Relaxed surfaces of KBiTe2 (R-3m)

Miller indices refer to the conventional cell with roughly a = 4.5 Å, c = 24.6 Å. A slab's termination, or an adsorbate's site, needn't be the most stable one. Unless it was free, the lattice is the bulk crystal's, which may come from another functional.

A (10-14) slab (5 Bi, 5 K and 10 Te atoms), relaxed in r2SCAN+rVV10:
20
Lattice="4.5297 0 0 0 9.7141 0 0 0 29.0872" pbc="T T F"
K 2.265 3.349 7.79
Te 0 6.049 7.784
Te 0 0.706 8.119
Bi 2.265 8.1 8.196
Te 2.265 8.191 11.129
Bi 0 0.755 11.159
K 0 5.514 11.194
Te 2.265 2.869 11.377
Te 0 0.549 14.401
Bi 2.265 2.745 14.544
K 2.265 7.602 14.544
Te 0 4.94 14.686
Te 2.265 2.62 17.71
Bi 0 4.734 17.928
K 0 9.69 17.893
Te 2.265 7.012 17.959
Bi 2.265 7.104 20.891
Te 0 4.783 20.969
K 2.265 2.141 21.297
Te 0 9.154 21.303

A (10-17) slab (12 Bi, 12 K and 24 Te atoms), relaxed in r2SCAN+rVV10:
48
Lattice="9.0593 0 0 -2.2648 12.2795 0 0 0 31.25" pbc="T T F"
K 6.795 11.967 7.813
Te 0.047 9.728 8.669
Te 4.487 9.719 8.663
Bi 2.256 7.461 9.4
Bi 6.795 7.658 9.353
Te -0.006 5.427 9.532
Te 4.54 5.457 9.547
K 2.299 3.015 10.39
K 6.764 3.008 10.42
Te 4.529 0.449 11.213
Te 0.001 0.476 11.179
Bi 0.009 10.63 11.567
Bi 4.52 10.628 11.553
Te 2.263 8.433 12.182
Te 6.795 8.442 12.171
K -0.009 5.833 12.991
K 4.538 5.846 13.002
Te 2.267 3.323 13.896
Te 6.792 3.314 13.889
Bi 4.542 1.139 14.314
Bi -0.014 1.159 14.377
Te -0.004 11.284 14.755
Te 4.533 11.28 14.75
K 2.258 8.774 15.631
K 6.802 8.77 15.619
Te 0.004 6.261 16.495
Te 4.526 6.264 16.5
Bi 2.279 4.106 16.873
Bi 6.782 4.126 16.936
Te -0.002 1.942 17.354
Te 4.532 1.951 17.361
K 4.522 11.699 18.248
K 0.009 11.711 18.259
Te 2.264 9.103 19.079
Te 6.797 9.112 19.068
Bi -0.009 6.914 19.683
Bi 4.54 6.916 19.697
Te 6.796 4.816 20.037
Te 2.264 4.789 20.071
K 4.56 2.256 20.83
K -0.034 2.25 20.86
Te 0.006 12.117 21.718
Te 4.52 12.087 21.703
Bi 2.265 9.886 21.897
Bi 6.803 10.083 21.85
Te -0.047 7.817 22.581
Te 4.573 7.825 22.587
K 2.265 5.577 23.437

A (21-34) slab (8 Bi, 8 K and 16 Te atoms), relaxed in r2SCAN+rVV10:
32
Lattice="8.5933 0 0 2.3876 11.7441 0 0 0 25.7816" pbc="T T F"
K 9.77 11.13 7.69
Te 3.048 8.163 7.773
Te 5.521 2.385 7.867
Bi 4.464 5.272 8.219
Te 1.772 0.497 9.164
K 8.51 3.484 9.173
Te 6.763 6.511 9.458
Bi 5.081 9.429 9.457
Bi 4.341 1.652 10.521
K 9.842 7.662 10.612
Te 2.997 4.618 10.651
Te 8.01 10.637 10.75
K 0.043 0.061 12.128
Te 6.759 2.971 12.219
Te 4.16 8.772 12.212
Bi 5.558 5.701 12.287
Bi 6.617 10.168 13.495
Te 3.028 1.154 13.563
Te 8.014 7.097 13.57
K 1.151 4.064 13.654
Te 4.165 5.232 15.032
Te 9.178 11.251 15.131
K 2.333 8.207 15.17
Bi 5.446 2.473 15.26
Bi 7.094 6.44 16.325
Te 5.412 9.358 16.324
K 1.277 0.641 16.609
Te 8.015 3.628 16.617
Bi 7.711 10.597 17.562
Te 4.267 1.74 17.915
Te 9.126 7.707 18.009
K 2.405 4.739 18.092

A (10-11) slab (8 Bi, 8 K and 16 Te atoms), relaxed in r2SCAN+rVV10:
32
Lattice="8.5933 0 0 2.3876 8.739 0 0 0 31.0548" pbc="T T F"
K 2.486 8.732 7.863
Te 3.044 1.515 8.662
Te 4.222 5.902 8.675
Bi 6.374 7.646 9.841
Bi 5.276 3.27 9.925
Te 6.789 0.532 10.713
Te 7.937 4.85 10.74
K 1.197 2.065 11.567
K 2.352 6.365 11.55
Te 4.217 3.54 12.641
Te 5.405 7.923 12.611
Bi 6.846 5.194 13.503
Bi 5.634 0.789 13.555
Te 9.214 6.87 14.596
Te 7.995 2.518 14.657
K 2.389 4.048 15.546
K 3.58 8.408 15.509
Te 4.18 1.199 16.398
Te 5.348 5.586 16.459
Bi 6.541 2.928 17.5
Bi 7.717 7.262 17.552
Te 7.958 0.177 18.413
Te 9.157 4.533 18.444
K 2.385 1.653 19.488
K 3.617 6.091 19.504
Te 5.385 3.185 20.342
Te 6.625 7.606 20.315
Bi 6.898 0.447 21.129
Bi 8.189 4.81 21.214
Te 9.131 2.202 22.393
Te 10.34 6.555 22.38
K 3.483 3.725 23.192
